Relaxed surfaces of HfZr2TeC (Cmcm)

Miller indices refer to the conventional cell with roughly a = 3.5 Å, b = 11.9 Å, c = 8.8 Å. A slab's termination, or an adsorbate's site, needn't be the most stable one. Unless it was free, the lattice is the bulk crystal's, which may come from another functional.

A (130) slab (8 C, 8 Hf, 8 Te and 16 Zr atoms), relaxed in r2SCAN:
40
Lattice="8.0218 0 0 0 8.7904 0 0 0 24.0914" pbc="T T F"
Te 2.301 6.593 7.234
Te 0.908 2.198 7.791
Hf 5.115 6.593 7.831
Zr 7.718 4.954 7.925
Zr 7.718 8.232 7.925
C 5.58 0.001 8.119
C 5.58 4.394 8.119
Zr 3.388 0.51 8.531
Hf 5.996 2.198 8.522
Zr 3.388 3.885 8.531
Te 0.046 6.593 10.204
Hf 2.939 6.593 10.256
Zr 5.62 4.888 10.464
Zr 5.62 8.297 10.464
C 3.356 4.401 10.769
C 3.356 8.784 10.769
Zr 1.137 0.506 11.056
Hf 3.831 2.198 11.115
Zr 1.137 3.889 11.056
Te 6.786 2.198 11.21
Te 5.704 6.593 12.881
Zr 3.331 4.901 13.036
Hf 0.637 6.593 12.977
Zr 3.331 8.284 13.036
C 1.112 0.006 13.323
C 1.112 4.389 13.323
Zr 6.87 0.493 13.628
Zr 6.87 3.902 13.628
Hf 1.529 2.198 13.835
Te 4.421 2.198 13.888
Zr 1.08 4.906 15.56
Hf 6.494 6.593 15.57
Zr 1.08 8.28 15.56
C 6.91 4.397 15.972
C 6.91 8.789 15.972
Zr 4.772 0.558 16.166
Zr 4.772 3.837 16.166
Hf 7.374 2.198 16.26
Te 3.56 6.593 16.301
Te 2.167 2.198 16.857

A (010) slab (12 C, 12 Hf, 12 Te and 24 Zr atoms), relaxed in r2SCAN with the first 32 atoms held:
60
Lattice="7.0374 0 0 0 8.7904 0 0 0 33.1226" pbc="T T F"
Zr 1.759 0.474 12.133
Zr 5.278 0.474 12.133
Zr 1.759 3.921 12.133
Zr 5.278 3.921 12.133
Te 1.759 6.593 13.541
Te 5.278 6.593 13.541
Te 0 2.198 13.819
Te 3.519 2.198 13.819
Zr 0 4.869 15.227
Zr 3.519 4.869 15.227
Zr 0 8.316 15.227
Zr 3.519 8.316 15.227
Hf 1.759 2.198 16.141
Hf 5.278 2.198 16.141
C 1.759 0 16.7
C 5.278 0 16.7
C 1.759 4.395 16.7
C 5.278 4.395 16.7
Hf 1.759 6.593 17.26
Hf 5.278 6.593 17.26
Zr 0 0.474 18.174
Zr 3.519 0.474 18.174
Zr 0 3.921 18.174
Zr 3.519 3.921 18.174
Te 0 6.593 19.582
Te 3.519 6.593 19.582
Te 1.759 2.198 19.86
Te 5.278 2.198 19.86
Zr 1.759 4.869 21.268
Zr 5.278 4.869 21.268
Zr 1.759 8.316 21.268
Zr 5.278 8.316 21.268
Te 0 6.593 7.531
Te 1.752 2.198 7.803
Te 5.285 2.198 7.803
Zr 1.745 4.861 9.243
Zr 5.292 4.861 9.243
Zr 1.745 8.325 9.243
Zr 5.292 8.325 9.243
Hf 0 2.198 10.082
Hf 3.519 2.198 10.066
C 0 0 10.627
C 3.519 0.013 10.625
C 0 4.395 10.627
C 3.519 4.382 10.625
Hf 0 6.593 11.232
Hf 3.519 6.593 11.178
Hf 0.019 2.198 22.204
Hf 3.5 2.198 22.204
C 0.002 4.412 22.769
C 3.517 4.412 22.769
C 0.002 8.773 22.769
C 3.517 8.773 22.769
Hf 3.582 6.593 23.349
Hf 6.974 6.593 23.349
Zr 1.759 0.487 24.127
Zr 5.278 0.489 24.101
Zr 1.759 3.908 24.127
Zr 5.278 3.906 24.101
Te 1.759 6.593 25.632

A (011) slab (6 C, 6 Hf, 6 Te and 12 Zr atoms), relaxed in r2SCAN:
30
Lattice="3.5187 0 0 0 14.9412 0 0 0 25.0035" pbc="T T F"
Hf 0 13.902 7.526
Zr 1.759 11.528 7.686
Te 1.759 1.051 8.646
Zr 0 3.545 8.714
Te 1.759 8.753 8.902
C 1.759 4.961 9.021
C 0 12.299 8.967
Zr 0 6.392 9.606
Zr 1.759 13.288 10.128
Hf 0 10.57 10.387
Zr 0 1.437 11.186
Hf 1.759 4.115 11.205
Zr 1.759 8.32 12.014
C 1.759 2.299 12.502
Te 0 5.97 12.528
C 0 9.77 12.502
Te 0 13.569 12.476
Zr 1.759 11.219 12.99
Hf 1.759 0.483 13.799
Zr 0 3.16 13.817
Hf 0 8.969 14.616
Zr 1.759 6.251 14.876
Zr 0 13.147 15.398
C 0 7.24 16.037
C 1.759 14.578 15.982
Te 1.759 10.786 16.102
Zr 0 1.053 16.29
Te 1.759 3.547 16.357
Zr 1.759 8.011 17.317
Hf 0 5.637 17.478

A (131) slab (20 C, 20 Hf, 20 Te and 40 Zr atoms), relaxed in r2SCAN:
100
Lattice="9.4685 0 0 -3.9229 15.5567 0 0 0 27.685" pbc="T T F"
C 0.124 0.499 7.898
Te 1.021 5.221 7.919
Te -1.06 12.863 8.072
Zr -0.187 2.491 8.207
Zr -2.127 10.07 8.207
Te 3.516 12.565 8.54
Hf 2.04 0.077 8.605
Te 5.528 4.823 8.59
Hf 0.068 8.003 8.609
C 4.016 1.121 8.762
Zr 3.183 6.925 8.785
C 2.093 8.848 8.82
Zr 1.159 14.7 8.797
Zr 0.981 10.862 9.041
Zr 2.941 3.102 9.064
Hf 6.032 2.041 9.169
Hf 4.117 9.813 9.156
Zr 4.394 15.393 9.475
Zr 6.392 7.613 9.663
C 8.112 2.079 10.054
C 6.172 9.858 10.085
Zr 6.003 12.085 10.513
Zr 7.949 4.336 10.563
Hf 0.729 2.15 11.105
Hf -1.213 9.88 11.063
Zr 3.838 1.019 11.171
Te -0.556 7.021 11.188
Zr 1.892 8.805 11.189
Te -2.582 14.799 11.188
C 2.767 3.104 11.333
C 0.804 10.895 11.314
Te 4.175 6.854 11.437
Zr -0.304 12.922 11.417
Te 2.227 14.645 11.412
Hf 4.833 4.056 11.497
Zr 1.666 5.133 11.473
Hf 2.879 11.844 11.472
Zr 7.06 1.863 12.137
Zr 5.096 9.63 12.132
C 6.845 4.14 12.579
C 4.881 11.916 12.551
Zr 6.654 6.411 13.08
Zr 4.677 14.18 13.078
Hf -2.526 11.99 13.54
Zr 2.581 3.091 13.644
Hf -0.561 4.203 13.577
Zr 0.63 10.879 13.619
Te -1.871 9.154 13.737
Te 0.081 1.366 13.753
C -0.499 12.925 13.824
Te 4.81 1.145 13.932
C 1.468 5.143 13.861
Te 2.84 8.914 13.948
Zr -1.612 14.977 14.041
Hf 3.495 6.078 14.145
Zr 0.339 7.189 14.066
Hf 1.529 13.865 14.108
Zr 5.76 3.888 14.607
Zr 3.783 11.657 14.605
C 5.556 6.151 15.134
C 3.592 13.928 15.106
Zr 7.3 0.648 15.548
Zr 5.341 8.438 15.553
Hf 7.558 6.224 16.213
Te 6.262 11.214 16.248
Zr -0.697 12.935 16.212
Hf 5.604 14.011 16.188
Te 8.21 3.422 16.273
Zr 1.273 5.146 16.268
C 0.165 7.172 16.371
C -1.798 14.964 16.352
Zr 1.054 1.492 16.514
Te 3.55 3.269 16.498
Zr -0.923 9.263 16.496
Te 1.524 11.047 16.497
Hf 4.163 0.361 16.58
Hf 2.182 8.188 16.622
Zr 2.488 13.732 17.122
Zr 4.434 5.983 17.172
C 6.248 0.432 17.631
C 4.266 8.21 17.6
Zr 4.045 10.455 18.022
Zr 6.043 2.675 18.211
Hf 8.328 0.471 18.516
Hf 6.321 8.255 18.529
Zr -0.012 7.206 18.644
Zr -1.972 14.966 18.621
C 0.875 1.39 18.923
Zr -0.19 3.368 18.888
C -1.124 9.22 18.865
Zr -2.214 11.143 18.9
Hf 2.851 2.434 19.08
Te 6.921 5.503 19.145
Hf 0.901 10.064 19.076
Te 4.91 13.245 19.095
Zr 5.079 0.02 19.478
Zr 3.096 7.998 19.478
Te 2.028 5.205 19.613
C 4.767 2.012 19.787
Te -0.052 12.847 19.766

A (043) slab (10 C, 10 Hf, 10 Te and 20 Zr atoms), relaxed in r2SCAN with the first 20 atoms held:
50
Lattice="3.5187 0 0 1.7594 25.249 0 0 0 26.5159" pbc="T T F"
Zr 1.759 22.077 11.335
Te 3.519 19.666 11.398
Zr 1.759 4.884 11.706
Hf 3.519 7.543 11.885
C 3.519 23.464 12.021
Hf 1.759 14.136 12.157
Zr 3.519 16.795 12.335
Te 1.759 2.013 12.643
Zr 1.759 24.852 12.707
C 3.519 5.611 13.072
Zr 3.519 11.62 13.438
Te 1.759 9.21 13.501
Zr 1.759 19.676 13.809
Hf 3.519 22.336 13.988
C 1.759 13.008 14.124
Hf 3.519 3.68 14.26
Zr 1.759 6.339 14.439
Te 1.759 16.805 14.746
Zr 3.519 14.395 14.81
C 3.519 20.404 15.175
Zr 3.519 0.601 7.592
Hf 1.759 3.01 7.724
Te 1.759 22.96 8.452
C 1.759 1.244 8.937
Te 3.519 4.913 9.157
Zr 1.759 7.371 9.374
Zr 3.519 15.471 9.635
C 3.519 8.736 9.879
Hf 1.759 17.846 9.853
Hf 3.519 24.581 10.066
Zr 3.519 2.059 10.234
Te 3.519 12.526 10.437
Zr 1.759 10.055 10.686
C 1.759 16.04 11.012
Zr 1.759 1.165 15.458
Te 1.759 23.942 15.71
Zr 3.519 9.209 15.906
Hf 1.759 11.928 16.102
C 3.519 2.482 16.264
Hf 3.519 18.452 16.337
Zr 1.759 21.004 16.496
Zr 1.759 3.849 16.766
Te 3.519 6.312 16.973
C 1.759 9.998 17.214
Zr 1.759 15.959 17.552
Te 3.519 13.511 17.835
Hf 1.759 8.205 18.399
C 3.519 17.306 18.375
Zr 3.519 10.567 18.602
Zr 1.759 18.639 18.791

A (023) slab (8 C, 8 Hf, 8 Te and 16 Zr atoms), relaxed in r2SCAN with the first 13 atoms held:
40
Lattice="3.5187 0 0 1.7594 20.142 0 0 0 26.3751" pbc="T T F"
Te 3.519 7.069 11.15
C 1.759 3.517 11.869
Te 1.759 20.107 12.589
Hf 3.519 10.415 12.773
Zr 3.519 4.636 12.939
Zr 3.519 14.773 12.971
C 1.759 16.306 13.188
Zr 1.759 7.833 13.436
Zr 3.519 17.838 13.404
Hf 1.759 2.054 13.602
Te 1.759 12.504 13.786
C 3.519 8.952 14.506
Te 1.759 5.401 15.225
Hf 1.759 19.756 7.766
Zr 3.518 17.359 8.177
Te 1.759 1.834 8.455
C 1.759 18.269 9.326
Te 3.518 14.711 9.813
Hf 1.759 4.833 10.235
Zr 3.518 19.417 10.339
Zr 1.76 9.458 10.45
C 3.519 10.915 10.491
Zr 3.519 2.368 10.773
Zr 1.759 12.424 10.842
Hf 1.759 16.745 10.961
Hf 1.76 15.911 15.402
Zr 3.519 0.08 15.535
Zr 1.759 10.076 15.609
C 1.759 1.58 15.867
Zr 3.518 3.077 16.034
Zr 3.519 13.28 16.071
Hf 3.519 7.458 16.188
Te 3.519 17.969 16.529
C 1.759 14.432 17.069
Te 3.519 10.886 18.016
Zr 1.76 5.544 18.14
Zr 3.519 15.419 18.201
C 3.519 6.968 18.494
Zr 1.759 8.463 18.501
Hf 1.759 13.121 18.77

A (001) slab (8 C, 8 Hf, 8 Te and 16 Zr atoms), relaxed in r2SCAN:
40
Lattice="3.5187 0 0 0 12.0817 0 0 0 32.5807" pbc="T T F"
Te 1.759 9.202 7.457
Hf 0 11.503 7.703
Zr 1.759 1.419 9.183
Zr 0 7.566 9.277
C 1.759 6.057 9.628
C 0 12.05 9.766
Zr 0 4.654 10.121
Zr 1.759 10.596 10.196
Te 1.759 2.909 11.824
Hf 0 0.581 11.906
Hf 1.759 6.591 11.895
Te 0 8.909 11.909
Zr 0 4.538 13.622
Zr 1.759 10.62 13.622
C 0 0.004 14.107
C 1.759 6.023 14.078
Zr 1.759 1.478 14.565
Zr 0 7.491 14.563
Te 0 3.15 16.301
Hf 1.759 5.477 16.281
Te 1.759 9.191 16.279
Hf 0 11.517 16.3
Zr 1.759 1.451 18.018
Zr 0 7.519 18.016
C 1.759 6.045 18.474
C 0 12.064 18.503
Zr 0 4.579 18.959
Zr 1.759 10.579 18.958
Hf 0 0.55 20.686
Te 1.759 2.868 20.672
Hf 1.759 6.622 20.675
Te 0 8.95 20.756
Zr 0 4.555 22.384
Zr 1.759 10.695 22.46
C 1.759 6.01 22.815
C 0 0.016 22.953
Zr 1.759 1.525 23.304
Zr 0 7.46 23.397
Hf 1.759 5.462 24.878
Te 0 3.161 25.123

A (012) slab (10 C, 10 Hf, 10 Te and 20 Zr atoms), relaxed in r2SCAN:
50
Lattice="3.5187 0 0 0 25.7127 0 0 0 25.2309" pbc="T T F"
Zr 1.759 8.253 7.564
Te 0 1.014 7.678
C 0 9.404 8.294
Hf 1.759 16.68 8.52
C 0 23 8.63
Zr 1.759 21.544 8.665
Hf 1.759 3.007 8.764
Zr 1.759 24.54 8.858
Te 1.759 5.936 9.14
Te 0 19.027 9.138
Zr 1.759 10.561 9.286
Zr 0 14.352 9.264
C 1.759 15.492 10.312
Hf 0 8.084 10.361
Zr 0 1.258 10.772
C 1.759 2.767 10.879
Hf 0 22.68 10.948
Zr 0 4.37 10.956
Te 0 12.053 11.225
Zr 0 16.739 11.191
Zr 1.759 20.067 11.523
Te 1.759 24.794 11.821
Hf 1.759 14.196 12.131
Zr 1.759 9.882 12.441
C 0 8.349 12.615
C 0 21.205 12.615
Zr 1.759 6.815 12.79
Hf 1.759 2.502 13.1
Te 1.759 17.616 13.41
Zr 1.759 22.343 13.708
Te 0 4.644 14.006
Zr 0 25.671 14.04
Zr 0 12.328 14.275
Hf 0 19.73 14.283
C 1.759 13.93 14.352
Zr 0 15.439 14.459
C 1.759 1.205 14.918
Hf 0 8.613 14.869
Zr 1.759 6.136 15.945
Zr 0 2.346 15.967
Te 1.759 10.761 16.091
Te 0 23.383 16.093
Zr 1.759 17.87 16.373
Hf 1.759 13.69 16.467
C 0 19.41 16.601
Zr 1.759 20.866 16.566
Hf 1.759 0.017 16.711
C 0 7.293 16.937
Te 0 15.684 17.553
Zr 1.759 8.444 17.667

A (131) slab (10 C, 10 Hf, 10 Te and 20 Zr atoms), relaxed in r2SCAN with the first 16 atoms held:
50
Lattice="8.0218 0 0 2.3152 9.181 0 0 0 27.2079" pbc="T T F"
Te 2.379 5.712 11.393
Zr 3.44 2.887 11.509
Hf 5.285 5.654 11.587
Zr 7.974 7.3 12.097
C 5.707 7.652 12.574
Zr 3.44 8.003 13.051
Hf 3.813 0.468 13.561
Zr 5.659 3.235 13.639
Te 6.719 0.41 13.755
C 3.392 2.679 13.843
Te 8.086 4.948 13.93
Zr 1.124 2.122 14.046
Hf 2.97 4.889 14.124
Zr 5.659 6.536 14.634
C 3.392 6.887 15.111
Zr 9.146 7.238 15.588
Te 3.262 2.328 7.729
C 7.553 0.268 7.891
Zr 5.541 0.442 8.192
Hf 8.467 2.014 8.564
Te 4.711 6.483 8.609
C 7.904 4.175 8.764
Zr 2.043 4.75 8.766
Zr 5.719 3.608 9.063
Hf 7.512 6.357 9.151
Zr 2.181 8.044 9.464
C 7.985 8.377 10.032
Zr 5.771 8.742 10.57
Hf 6.106 1.229 11.096
Te 1.075 1.139 11.159
Zr 7.966 3.968 11.162
C 5.681 3.433 11.328
Zr 3.32 2.494 16.241
Hf 3.81 8.862 16.188
Te 6.682 8.826 16.271
C 1.084 1.926 16.351
Zr 6.816 1.391 16.498
Te 5.691 4.205 16.478
Hf 8.62 4.134 16.611
Zr 3.301 5.755 17.175
C 9.12 6.15 17.615
Zr 6.889 6.492 18.046
Hf 9.571 8.168 18.538
Zr 1.024 1.764 18.628
Zr 4.677 0.63 18.906
C 6.824 1.182 18.88
Hf 6.503 3.358 19.048
Te 4.378 8.029 19.114
Te 3.515 3.263 19.546
Zr 9.047 4.957 19.48

A (113) slab (20 C, 20 Hf, 20 Te and 40 Zr atoms), relaxed in r2SCAN:
100
Lattice="12.5837 0 0 2.9517 13.416 0 0 0 26.0677" pbc="T T F"
Te 3.919 9.038 6.757
Hf 13.999 9.48 8.119
C 3.117 13.049 8.066
Zr 2.667 6.642 8.231
Zr 8.857 6.703 8.248
Te 3.642 2.138 8.346
Te 9.564 2.208 8.311
Te 11.208 8.772 8.262
Hf 7.192 9.556 8.31
Zr 4.052 11.288 8.701
Zr 10.011 11.404 8.702
C 13.611 5.407 8.756
Zr 7.291 12.581 8.842
Zr 13.767 12.69 8.768
C 7.279 5.467 8.85
Zr 11.745 4.18 9.089
Hf 0.833 1.242 9.232
Zr 5.457 4.298 9.192
Hf 6.766 1.26 9.311
C 14.617 10.775 9.732
C 8.224 10.77 9.847
Hf 12.912 7.068 10.06
Zr 1.972 4.112 10.257
Zr 8.26 4.079 10.272
Hf 6.726 7.127 10.264
C 12.615 2.85 10.678
Te 10.27 6.205 10.748
Te 11.518 12.999 10.742
C 6.328 2.86 10.781
Te 4.071 6.295 10.777
Zr 2.899 8.923 10.836
Zr 9.213 8.951 10.801
Zr 12.591 10.203 10.859
Te 5.277 12.98 10.901
Zr 6.366 10.207 11.08
Zr 10.718 1.595 11.151
Zr 4.408 1.625 11.309
Hf 15.104 12.115 11.541
Hf 8.825 12.182 11.556
C 13.525 8.306 11.897
C 7.333 8.325 12.076
Hf 11.988 4.415 12.257
Hf 5.828 4.426 12.385
Zr 0.896 1.626 12.464
Zr 7.212 1.584 12.55
Zr 1.864 6.408 12.882
C 11.597 0.333 12.976
Te 9.294 3.63 13.005
Te 3.064 3.693 12.968
Zr 8.262 6.418 13.036
Zr 11.597 7.653 13.032
C 5.31 0.322 13.092
Te 4.212 10.378 13.1
Te 10.566 10.442 13.063
Zr 5.412 7.663 13.186
Zr 12.648 12.487 13.517
Zr 6.38 12.445 13.604
Hf 14.032 9.645 13.682
Hf 7.872 9.656 13.811
C 12.526 5.746 13.992
C 6.335 5.765 14.171
Hf 11.034 1.889 14.512
Hf 4.756 1.957 14.527
Zr 2.867 12.446 14.759
Zr 9.141 12.476 14.916
Zr 0.909 3.864 14.987
Te 1.999 1.092 15.167
Zr 7.268 3.868 15.209
Zr 4.377 5.148 15.232
Te 8.341 1.072 15.326
Zr 10.647 5.121 15.267
Te 3.205 7.776 15.291
Te 9.59 7.866 15.319
C 13.531 11.212 15.286
C 7.244 11.221 15.389
Hf 13.133 6.945 15.804
Zr 5.304 9.96 15.81
Zr 11.599 9.992 15.796
Hf 6.948 7.003 16.008
C 11.636 3.302 16.22
C 5.243 3.296 16.335
Hf 6.442 12.829 16.835
Hf 13.093 12.811 16.757
Zr 14.403 9.774 16.875
Zr 8.114 9.892 16.979
Zr 12.568 1.49 17.226
C 12.58 8.604 17.217
Zr 6.092 1.382 17.3
C 6.248 8.665 17.311
Zr 9.849 2.667 17.365
Zr 3.224 2.783 17.367
Te 3.633 11.933 17.721
Hf 12.667 4.515 17.758
Te 8.651 5.3 17.806
Zr 4.609 7.429 17.837
Zr 11.002 7.368 17.82
Te 10.295 11.863 17.756
Hf 5.861 4.591 17.949
C 4.158 1.023 18.001
Te 3.357 5.033 19.311

A (021) slab (6 C, 6 Hf, 6 Te and 12 Zr atoms), relaxed in r2SCAN with the first 13 atoms held:
30
Lattice="3.5187 0 0 1.7594 10.6659 0 0 0 29.8751" pbc="T T F"
Zr 1.759 8.068 12.418
Zr 1.759 2.777 12.479
Te 3.519 10.443 12.831
Hf 3.519 5.349 13.178
C 3.519 3.22 13.961
Hf 3.519 1.092 14.745
Te 1.759 6.664 15.092
Zr 1.759 3.664 15.444
Zr 3.519 9.039 15.505
C 1.759 10.264 16.451
Zr 1.759 0.823 17.397
Zr 3.519 6.198 17.457
Te 3.519 3.199 17.81
Zr 1.759 10.063 7.595
Te 1.759 7.065 7.869
Hf 1.759 1.737 8.209
C 3.519 10.43 9.037
Hf 3.519 8.336 9.77
Te 3.519 3.283 10.007
Zr 3.519 0.303 10.473
Zr 1.759 5.663 10.564
C 3.519 6.84 11.46
Hf 1.759 8.814 18.201
C 1.759 6.669 18.944
Hf 1.759 4.506 19.686
Te 3.519 10.003 20.217
Zr 3.519 1.795 20.385
Zr 3.519 6.973 20.363
C 1.759 2.959 21.449
Zr 3.519 4.182 22.123

A (112) slab (16 C, 16 Hf, 16 Te and 32 Zr atoms), relaxed in r2SCAN:
80
Lattice="11.2603 0 0 -2.1991 12.3901 0 0 0 25.714" pbc="T T F"
Te 4.95 10.365 7.623
Te 0.592 9.505 7.835
Te 1.79 3.486 7.893
C 8.85 12.25 8.081
C 4.584 6.627 8.189
Zr 3.986 1.624 8.375
Zr 3.003 7.937 8.377
Hf 7.201 0.69 8.857
Zr 10.506 1.702 8.874
Hf 6.163 7.743 8.957
Zr 9.372 8.018 8.964
Hf -0.527 11.964 8.977
Zr 8.627 5.112 9.083
Hf 0.5 5.923 9.058
Zr 7.48 11.045 9.083
Te 6.242 3.374 9.188
Zr 3.778 5.147 9.437
Zr 2.594 11.306 9.451
C 2.253 6.795 10.147
C 3.362 0.604 10.195
C 8.986 0.554 10.166
C 7.896 6.819 10.236
Zr 1.93 2.295 10.829
Te -0.489 3.974 10.812
Zr 0.842 8.499 10.868
Te -1.587 10.201 10.897
Hf 5.14 1.516 11.33
Zr 8.288 2.438 11.411
Hf 4.09 7.637 11.379
Zr 6.485 5.609 11.56
Zr 7.264 8.597 11.598
Zr 5.363 11.808 11.638
Hf 10.712 0.378 11.732
Hf 9.687 6.547 11.695
Zr 1.587 5.726 12.135
Te 3.013 10.191 12.097
Zr 0.504 11.953 12.098
Te 4.069 4.043 12.184
C 1.218 1.216 12.84
C 6.861 1.245 12.809
C 0.146 7.415 12.874
C 5.764 7.386 12.905
Te 8.555 4.588 13.53
Zr -0.222 2.905 13.579
Zr -1.338 9.068 13.616
Te 7.413 10.83 13.617
Hf 2.938 2.084 14.019
Hf 1.913 8.253 13.982
Zr 5.361 0.034 14.116
Zr 5.062 9.213 14.076
Zr 6.14 3.022 14.154
Hf 8.534 0.994 14.335
Zr 4.336 6.193 14.303
Hf 7.485 7.114 14.384
Zr 0.523 0.132 14.846
Te 0.752 10.82 14.817
Te 1.853 4.656 14.902
Zr -0.566 6.336 14.885
C 4.729 1.812 15.478
C 9.263 8.026 15.519
C 3.638 8.077 15.548
C 10.372 1.836 15.567
Zr 8.847 3.484 16.277
Zr 7.832 9.715 16.263
Te 6.382 5.257 16.526
Zr 3.998 3.519 16.631
Zr 2.946 9.976 16.632
Zr 3.253 0.612 16.75
Hf 0.864 2.708 16.656
Hf -0.307 9.057 16.737
Hf 6.462 0.888 16.757
Zr 2.119 6.929 16.84
Hf 5.424 7.941 16.857
Zr 9.622 0.694 17.337
Zr 8.639 7.007 17.339
C 8.04 2.004 17.525
C 1.576 8.771 17.634
Te -0.426 5.145 17.821
Te -1.426 11.516 17.879
Te 5.475 10.656 18.091
